Relaxed structures: P63/mmc WS2(0001) on F-43m InSb(111)A

9 cells of WS2(0001) on 4 of InSb(111)A, with [2-1-10] along [10-1]; the film is strained by −2.9% and −2.9% in the plane and +2.0% along its normal. The learned potential PET-MAD placed the film on the substrate, for up to three pairs of terminations. DFT then relaxed up to 6 Å on each side of the interface, with the rest of the substrate held and the rest of the film rigid, and the same atoms of each slab alone.

The strained slab of P63/mmc WS2(0001) alone (72 S and 36 W atoms), relaxed in r2SCAN+rVV10:
108
Lattice="9.2313 0 0 -4.6157 7.9946 0 0 0 35.84" pbc="T T F"
S -0.031 1.78 6.914
S 3.046 1.78 6.914
S 6.123 1.78 6.914
S -1.57 4.445 6.914
S 1.507 4.444 6.914
S 4.585 4.445 6.914
S -3.108 7.11 6.914
S -0.031 7.109 6.914
S 3.046 7.11 6.914
W 1.506 0.891 8.507
W 4.583 0.891 8.507
W 7.66 0.891 8.507
W -0.032 3.556 8.507
W 3.045 3.556 8.507
W 6.122 3.555 8.507
W -1.571 6.22 8.507
W 1.506 6.221 8.507
W 4.583 6.221 8.507
S -0.032 1.78 10.1
S 3.045 1.78 10.1
S 6.122 1.78 10.1
S -1.571 4.445 10.1
S 1.506 4.445 10.1
S 4.583 4.445 10.1
S -3.11 7.109 10.1
S -0.032 7.11 10.1
S 3.045 7.11 10.1
S 1.497 0.883 13.163
S 4.574 0.883 13.163
S 7.652 0.883 13.163
S -0.041 3.547 13.163
S 3.036 3.547 13.163
S 6.113 3.547 13.163
S -1.58 6.212 13.163
S 1.497 6.212 13.163
S 4.574 6.212 13.163
W -0.042 1.771 14.755
W 3.035 1.771 14.755
W 6.113 1.771 14.755
W -1.58 4.436 14.755
W 1.497 4.436 14.755
W 4.574 4.436 14.755
W -3.119 7.101 14.755
W -0.042 7.101 14.755
W 3.035 7.101 14.755
S 1.498 0.883 16.348
S 4.575 0.883 16.348
S 7.652 0.883 16.348
S -0.041 3.548 16.348
S 3.036 3.548 16.348
S 6.113 3.548 16.348
S -1.58 6.213 16.348
S 1.497 6.213 16.348
S 4.575 6.213 16.348
S -0.04 1.772 19.494
S 3.037 1.772 19.494
S 6.114 1.772 19.494
S -1.579 4.437 19.494
S 1.499 4.437 19.494
S 4.576 4.437 19.494
S -3.117 7.101 19.494
S -0.04 7.101 19.494
S 3.037 7.101 19.494
W 1.498 0.883 21.087
W 4.575 0.883 21.087
W 7.653 0.883 21.087
W -0.04 3.548 21.087
W 3.037 3.548 21.087
W 6.114 3.548 21.087
W -1.579 6.213 21.087
W 1.498 6.213 21.087
W 4.575 6.213 21.087
S -0.04 1.772 22.679
S 3.037 1.772 22.679
S 6.114 1.772 22.679
S -1.578 4.437 22.679
S 1.499 4.437 22.679
S 4.576 4.437 22.679
S -3.117 7.102 22.679
S -0.04 7.102 22.679
S 3.037 7.102 22.679
S 1.491 0.878 25.741
S 4.568 0.878 25.741
S 7.645 0.878 25.741
S -0.047 3.542 25.741
S 3.03 3.542 25.741
S 6.107 3.542 25.741
S -1.586 6.207 25.741
S 1.491 6.207 25.741
S 4.568 6.207 25.741
W -0.048 1.765 27.334
W 3.029 1.765 27.334
W 6.106 1.765 27.334
W -1.587 4.43 27.334
W 1.49 4.43 27.334
W 4.567 4.43 27.334
W -3.125 7.095 27.334
W -0.048 7.095 27.334
W 3.029 7.095 27.334
S 1.493 0.877 28.926
S 4.57 0.877 28.926
S 7.647 0.877 28.926
S -0.046 3.542 28.926
S 3.031 3.542 28.926
S 6.108 3.542 28.926
S -1.584 6.207 28.926
S 1.493 6.207 28.926
S 4.57 6.207 28.926

The interface (24 In, 72 S, 24 Sb and 36 W atoms), relaxed in r2SCAN+rVV10:
156
Lattice="9.2313 0 0 -4.6157 7.9946 0 0 0 60.48" pbc="T T F"
Sb 4.703 0.044 7.179
Sb 9.156 0.042 7.183
Sb 6.927 3.902 7.18
In 2.316 0.722 8.47
In 6.93 1.331 8.476
In -0.515 5.628 8.465
In 5.147 5.63 8.472
Sb 2.31 1.347 11.226
Sb 0.013 5.321 11.227
Sb 4.603 5.32 11.227
Sb 6.924 1.331 11.29
In 0 2.665 12.184
In 4.616 2.665 12.184
In -2.308 6.662 12.184
In 2.308 6.662 12.184
Sb 0 2.665 15.011
Sb 4.616 2.665 15.011
Sb -2.308 6.662 15.011
Sb 2.308 6.662 15.011
In 0 0 15.953
In 4.616 0 15.953
In -2.308 3.997 15.953
In 2.308 3.997 15.953
Sb 0 0 18.779
Sb 4.616 0 18.779
Sb -2.308 3.997 18.779
Sb 2.308 3.997 18.779
In 2.308 1.332 19.722
In 6.923 1.332 19.722
In 0 5.33 19.722
In 4.616 5.33 19.722
Sb 2.308 1.332 22.548
Sb 6.923 1.332 22.548
Sb 0 5.33 22.548
Sb 4.616 5.33 22.548
In -0.026 2.707 23.377
In -2.32 6.66 23.518
In 2.332 6.66 23.525
In 4.622 2.657 23.572
Sb 0.52 1.603 25.91
Sb 4.85 2.405 26.444
Sb -2.363 6.349 26.355
Sb 2.677 6.448 26.358
In 0.136 7.563 26.572
In -1.738 3.589 26.674
In 2.281 3.706 26.834
In 4.742 7.56 28.478
Sb 0.204 2.841 28.58
S 0.304 1.004 31.425
S 3.374 1.005 31.395
S 6.456 1.005 31.39
S -1.237 3.674 31.416
S 1.837 3.672 31.414
S 4.915 3.67 31.389
S -2.771 6.337 31.396
S 0.3 6.332 31.395
S 3.37 6.335 31.398
W 1.842 0.114 33.002
W 4.916 0.117 32.99
W 7.991 0.114 32.999
W 0.3 2.783 33.012
W 3.378 2.782 32.995
W 6.453 2.781 32.993
W -1.236 5.449 33.004
W 1.837 5.448 33.004
W 4.916 5.448 32.987
S 0.3 1 34.602
S 3.382 1.007 34.591
S 6.452 1.006 34.589
S -1.244 3.67 34.599
S 1.843 3.671 34.6
S 4.916 3.673 34.586
S -2.781 6.332 34.594
S 0.3 6.34 34.594
S 3.381 6.334 34.593
S 1.832 1.898 37.829
S 4.909 1.898 37.829
S 7.986 1.898 37.829
S 0.293 4.563 37.829
S 3.37 4.563 37.829
S 6.448 4.563 37.829
S -1.245 7.228 37.829
S 1.832 7.228 37.829
S 4.909 7.228 37.829
W 1.831 0.121 39.422
W 4.909 0.121 39.422
W 7.986 0.121 39.422
W 0.293 2.786 39.422
W 3.37 2.786 39.422
W 6.447 2.786 39.422
W -1.246 5.451 39.422
W 1.831 5.451 39.422
W 4.908 5.451 39.422
S 1.832 1.898 41.015
S 4.909 1.898 41.015
S 7.986 1.898 41.015
S 0.293 4.563 41.015
S 3.37 4.563 41.015
S 6.448 4.563 41.015
S -1.245 7.228 41.015
S 1.832 7.228 41.015
S 4.909 7.228 41.015
S 1.833 0.122 44.161
S 4.91 0.122 44.161
S 7.987 0.122 44.161
S 0.295 2.787 44.161
S 3.372 2.787 44.161
S 6.449 2.787 44.161
S -1.244 5.452 44.161
S 1.833 5.452 44.161
S 4.91 5.452 44.161
W 1.833 1.899 45.753
W 4.91 1.899 45.753
W 7.987 1.899 45.753
W 0.294 4.564 45.753
W 3.371 4.564 45.753
W 6.448 4.564 45.753
W -1.244 7.229 45.753
W 1.833 7.229 45.753
W 4.91 7.229 45.753
S 1.833 0.122 47.346
S 4.91 0.122 47.346
S 7.988 0.122 47.346
S 0.295 2.787 47.346
S 3.372 2.787 47.346
S 6.449 2.787 47.346
S -1.244 5.452 47.346
S 1.833 5.452 47.346
S 4.91 5.452 47.346
S 1.826 1.893 50.407
S 4.903 1.893 50.407
S 7.98 1.893 50.407
S 0.287 4.558 50.407
S 3.364 4.558 50.407
S 6.441 4.558 50.407
S -1.252 7.223 50.407
S 1.825 7.223 50.407
S 4.903 7.223 50.407
W 1.825 0.116 52
W 4.902 0.116 52
W 7.979 0.116 52
W 0.286 2.781 52
W 3.363 2.781 52
W 6.44 2.781 52
W -1.252 5.445 52
W 1.825 5.445 52
W 4.902 5.445 52
S 1.827 1.893 53.593
S 4.904 1.893 53.593
S 7.981 1.893 53.593
S 0.289 4.558 53.593
S 3.366 4.558 53.593
S 6.443 4.558 53.593
S -1.25 7.223 53.593
S 1.827 7.223 53.593
S 4.904 7.223 53.593
